Relaxed point defects in Re2TaB (Cmcm)

Each is one defect in a periodic cell, named by the atoms that it adds and removes. Nearby atoms may have rearranged, and its site needn't be the most stable one. Unless it was free, the lattice is the bulk crystal's, which may come from another functional.

One B vacancy (B15Re32Ta16), relaxed in r2SCAN:
63
Lattice="6.1537 0 -7.2195 6.1537 0 7.2195 -6.1537 -9.4067 0" pbc="T T T"
B 1.538 -7.233 -5.415
Ta 3.071 -5.297 -5.415
B 3.039 -2.51 -5.415
Ta 4.607 -0.604 -5.415
Re 0 -8.059 -3.996
Re 3.082 -8.061 -3.999
Re 4.62 -3.359 -4.008
Re 1.529 -3.337 -4.01
Re 1.539 -6.05 -3.222
Re 4.613 -6.045 -3.22
Re 3.078 -1.357 -3.225
Re 6.154 -1.349 -3.227
Ta -1.538 -8.809 -1.802
Ta 1.538 -8.809 -1.802
Ta 4.616 -8.809 -1.808
B 0 -6.88 -1.805
B 3.077 -6.882 -1.805
B 6.154 -6.88 -1.805
Ta 0 -4.102 -1.809
Ta 3.077 -4.086 -1.805
Ta 6.154 -4.102 -1.801
B 1.538 -2.186 -1.793
B 4.616 -2.186 -1.817
B 7.691 -2.186 -1.817
Re -1.541 -6.045 -0.39
Re 1.541 -6.045 -0.39
Re 4.615 -6.05 -0.387
Re 7.693 -6.05 -0.387
Re 3.076 -1.357 -0.385
Re 6.154 -1.368 -0.394
Re 9.232 -1.357 -0.385
Re 0 -1.349 -0.383
Re -3.071 -8.061 0.389
Re 3.071 -8.061 0.389
Re 6.154 -8.059 0.386
Re 0 -8.05 0.386
Re -1.534 -3.359 0.398
Re 1.534 -3.359 0.398
Re 4.624 -3.337 0.4
Re 7.683 -3.337 0.4
B -1.538 -7.228 1.805
B 1.538 -7.228 1.805
B 4.615 -7.233 1.805
Ta 0 -5.314 1.805
Ta 3.083 -5.297 1.805
Ta 6.154 -5.286 1.805
B 0 -2.515 1.805
B 3.114 -2.51 1.805
Ta 1.546 -0.604 1.805
Ta 4.639 -0.598 1.805
Ta 7.669 -0.598 1.805
Re 3.071 -8.061 3.221
Re 0 -8.05 3.224
Re 1.534 -3.359 3.211
Re 4.624 -3.337 3.21
Re 1.541 -6.045 3.999
Re 4.615 -6.05 3.997
Re 3.076 -1.357 3.994
Re 6.154 -1.368 4.004
Ta 1.538 -8.809 5.411
B 3.077 -6.882 5.415
Ta 3.077 -4.086 5.415
B 4.616 -2.186 5.426
